Relaxed structures: Pm-3m NbO(100) on P63/mmc RhTe(10-10)

4 cells of NbO(100) on 3 of RhTe(10-10), with [011] along [0001]; the film is strained by +1.0% and −4.3% in the plane and +0.8% along its normal. The learned potential PET-MAD placed the film on the substrate, for up to three pairs of terminations. DFT then relaxed up to 6 Å on each side of the interface, with the rest of the substrate held and the rest of the film rigid, and the same atoms of each slab alone.

The interface (36 Nb, 36 O, 24 Rh and 24 Te atoms), relaxed in r2SCAN+rVV10:
120
Lattice="0 5.6933 0 -12.0173 0 0 0 0 40.32" pbc="T T F"
Te -8.014 1.421 7.453
Te -4.009 1.421 7.453
Te -0.003 1.421 7.453
Rh -10.019 0.047 8.693
Rh -6.013 0.047 8.693
Rh -2.007 0.047 8.693
Rh -10.013 2.793 8.69
Rh -6.007 2.793 8.69
Rh -2.002 2.793 8.69
Te -8.015 4.268 9.648
Te -4.009 4.268 9.648
Te -0.003 4.268 9.648
Te -10.015 1.423 10.915
Te -6.009 1.423 10.915
Te -2.003 1.423 10.915
Rh -8.011 2.849 12
Rh -4.005 2.849 12
Rh 0 2.849 12
Rh -8.012 5.69 11.999
Rh -4.006 5.69 11.999
Rh -0.001 5.69 11.999
Te -10.014 4.27 13.176
Te -6.009 4.27 13.176
Te -2.003 4.27 13.176
Te -8.011 1.423 14.332
Te -4.006 1.423 14.332
Te 0 1.423 14.332
Rh -10.011 2.853 15.44
Rh -2.007 2.853 15.441
Rh -6.009 2.848 15.468
Rh -9.974 5.689 15.509
Rh -2.044 5.688 15.509
Rh -6.009 0.007 15.593
Te -0.001 4.333 16.519
Te -7.986 4.228 16.633
Te -4.032 4.228 16.632
Te -9.927 1.417 17.787
Te -2.093 1.417 17.787
Te -6.01 1.512 17.863
Rh -0.002 2.807 18.601
Rh -12.015 0.018 18.799
Rh -8.024 2.925 18.956
Rh -3.997 2.926 18.954
Te -10.134 4.163 19.823
Te -1.887 4.167 19.823
Te -6.011 4.141 20.162
Rh -9.129 0.916 20.438
Rh -2.909 0.915 20.44
Nb -10.512 2.553 22.225
Nb -7.522 2.572 22.154
Nb -4.513 2.574 22.159
Nb -1.525 2.55 22.226
O -0.009 1.134 22.299
O -6.018 1.155 22.268
Nb -7.551 5.436 22.289
Nb -4.482 5.437 22.289
Nb -10.519 5.417 22.357
Nb -1.515 5.417 22.358
O -8.982 3.964 22.507
O -3.051 3.964 22.507
Nb -9.017 1.162 24.314
Nb -3.018 1.162 24.316
O -7.503 2.551 24.331
O -4.531 2.552 24.332
Nb -6.018 3.972 24.335
O -10.53 2.551 24.357
O -1.505 2.551 24.357
Nb -0.009 3.962 24.357
O -10.531 5.417 24.419
O -7.5 5.432 24.373
O -4.535 5.432 24.374
O -1.504 5.416 24.42
O -6.018 1.145 26.425
O -0.009 1.144 26.431
O -9.018 3.99 26.412
O -3.017 3.99 26.412
Nb -10.522 2.567 26.503
Nb -7.514 2.57 26.497
Nb -4.522 2.57 26.497
Nb -1.514 2.567 26.503
Nb -10.531 5.408 26.514
Nb -7.51 5.408 26.497
Nb -4.526 5.408 26.498
Nb -1.504 5.408 26.514
Nb -9.021 1.14 28.537
Nb -3.013 1.14 28.537
Nb -6.017 3.987 28.537
Nb -0.008 3.987 28.537
O -10.525 2.565 28.606
O -7.522 2.567 28.607
O -4.516 2.565 28.606
O -1.514 2.567 28.607
O -10.527 5.413 28.607
O -7.521 5.411 28.606
O -4.518 5.413 28.607
O -1.512 5.411 28.606
O -6.015 1.143 30.624
O -0.006 1.143 30.624
O -9.02 3.99 30.624
O -3.011 3.99 30.624
Nb -10.515 2.561 30.812
Nb -7.521 2.565 30.814
Nb -4.506 2.561 30.812
Nb -1.512 2.565 30.814
Nb -10.525 5.412 30.814
Nb -7.511 5.407 30.812
Nb -4.517 5.412 30.814
Nb -1.502 5.407 30.812
Nb -9.018 1.148 32.723
Nb -3.009 1.148 32.723
Nb -6.013 3.995 32.723
Nb -0.005 3.995 32.723
O -10.52 2.567 32.85
O -4.512 2.567 32.85
O -7.516 5.414 32.85
O -1.508 5.414 32.85
O -7.517 2.566 32.85
O -1.508 2.566 32.85
O -10.521 5.413 32.85
O -4.513 5.413 32.85

The strained slab of Pm-3m NbO(100) alone (36 Nb and 36 O atoms), relaxed in r2SCAN+rVV10:
72
Lattice="0 5.6933 0 -12.0173 0 0 0 0 25.6" pbc="T T F"
O -9.029 3.983 6.992
O -3.02 3.984 6.992
O -6.025 1.139 7.467
O -0.017 1.138 7.467
Nb -10.464 2.604 7.862
Nb -7.595 2.603 7.862
Nb -4.455 2.604 7.862
Nb -1.587 2.603 7.862
Nb -10.46 5.367 7.861
Nb -7.595 5.368 7.862
Nb -4.451 5.367 7.861
Nb -1.586 5.367 7.862
Nb -9.029 1.138 9.79
Nb -3.021 1.138 9.79
Nb -6.025 3.985 9.828
Nb -0.016 3.985 9.828
O -10.581 2.521 9.952
O -7.477 2.521 9.952
O -4.572 2.521 9.952
O -1.469 2.521 9.952
O -10.581 5.45 9.952
O -7.476 5.45 9.952
O -1.468 5.45 9.952
O -4.573 5.45 9.952
O -6.025 1.139 12.04
O -0.016 1.138 12.04
O -9.029 3.985 11.963
O -3.02 3.985 11.963
Nb -10.535 2.563 12.066
Nb -7.524 2.562 12.066
Nb -4.526 2.563 12.066
Nb -1.515 2.562 12.066
Nb -10.534 5.408 12.066
Nb -7.524 5.408 12.066
Nb -4.525 5.408 12.066
Nb -1.515 5.408 12.066
Nb -9.028 1.138 14.102
Nb -3.019 1.138 14.102
Nb -6.024 3.985 14.102
Nb -0.015 3.985 14.102
O -10.532 2.563 14.172
O -7.529 2.565 14.173
O -4.523 2.563 14.172
O -1.521 2.565 14.173
O -10.534 5.411 14.173
O -7.527 5.409 14.172
O -4.525 5.411 14.173
O -1.519 5.409 14.172
O -6.022 1.141 16.189
O -0.013 1.141 16.189
O -9.026 3.988 16.189
O -3.018 3.988 16.189
Nb -10.522 2.559 16.378
Nb -7.528 2.563 16.379
Nb -4.513 2.559 16.378
Nb -1.519 2.563 16.379
Nb -10.532 5.41 16.379
Nb -7.517 5.405 16.378
Nb -4.524 5.41 16.379
Nb -1.509 5.405 16.378
Nb -9.025 1.146 18.289
Nb -3.016 1.146 18.289
Nb -6.02 3.993 18.289
Nb -0.012 3.993 18.289
O -10.527 2.566 18.416
O -7.524 2.564 18.416
O -4.519 2.566 18.416
O -1.515 2.564 18.416
O -10.528 5.411 18.416
O -7.523 5.412 18.416
O -4.52 5.411 18.416
O -1.514 5.412 18.416
